Computed properties of YZrSbO6 (P312)

YZrSbO6 was derived from LaZrSbO6 (P312; itself a constructed crystal) by replacing La by Y.

VASP relaxed the cell in PBEsol, with PBE PAW potentials (O, Y_sv, Zr_sv, Sb), a 520 eV cutoff, Gaussian smearing of 0.1 eV. That geometry also served for the hybrid HSE06 (VASP) and PBEsol+SOC (VASP). A copy was also relaxed with the machine-learned potential SevenNet-l3i5.

Computing times, on virtual CPUs of a shared Intel Xeon server
Method | k-points | One run
PBEsol (VASP) | 7×7×7 | 1.9 min on 1 CPU
PBEsol+SOC (VASP) | 7×7×7 | 7.5 min on 2 CPUs
TASK (VASP) | 7×7×7 | 4.7 min on 1 CPU
HSE06 (VASP) | 6×6×6 | 12 min on 16 CPUs
M06-SX (VASP) | 4×4×4 | 12 min on 16 CPUs
RPA@r2SCAN (VASP) | n/a | 69 min on 16 CPUs
SevenNet-l3i5 | n/a | 1 s on 1 CPU
One run is the wall time to compute the 9-atom cell from scratch, at fixed geometry with those k-points, plus any analysis of its bands, orbitals and charges, which differs between methods. HSE06 (VASP) takes its exact exchange from every second k-point along each axis. The RPA's time for a cell covers about twenty starts of its program, on the primitive cell and several k-meshes, which count as one run.

Trigonal, P312 (No. 149), with a = 5.354 Å, c = 4.796 Å
O 6l (0.3601, 0.0136, 0.272)
Zr 1d (1/3, 2/3, 1/2)
Sb 1f (2/3, 1/3, 1/2)
Y 1a (0, 0, 0)

Y has 6 O at 2.30 Å; Zr has 6 O at 2.10 Å; Sb has 6 O at 2.00 Å.

At 0 K, PBEsol finds no imaginary vibration at the zone centre. The RPA's numerical error is about 5 meV per atom in a crystal with a clear gap and 15 in one without, or at times three times that, so it doesn't resolve smaller differences. In RPA@r2SCAN (VASP), at the PBEsol geometry and so with some strain energy, this crystal's formation energy from the elements is −2.910 eV/atom.

Property | Method and value
Band gap (eV) | PBEsol gives 3.19, HSE06 gives 4.95, PBEsol+SOC gives 3.20
Formation energy (eV/atom) | PBEsol gives −2.781, SevenNet-l3i5 gives −2.643
Volume per atom (Å³) | PBEsol gives 13.23, SevenNet-l3i5 gives 13.76
Bulk modulus (GPa) | PBEsol gives 150, SevenNet-l3i5 gives 136
Harmonic-mean electron mass (m_e) | PBEsol+SOC gives 0.497
Shear modulus (GPa) | PBEsol gives 69, SevenNet-l3i5 gives 63
Debye temperature from elasticity (K) | PBEsol gives 495, SevenNet-l3i5 gives 476
Highest TO phonon at Γ (cm⁻¹) | PBEsol gives 652, SevenNet-l3i5 gives 622

In PBEsol the gap is nearly direct; the valence edge is mainly O p.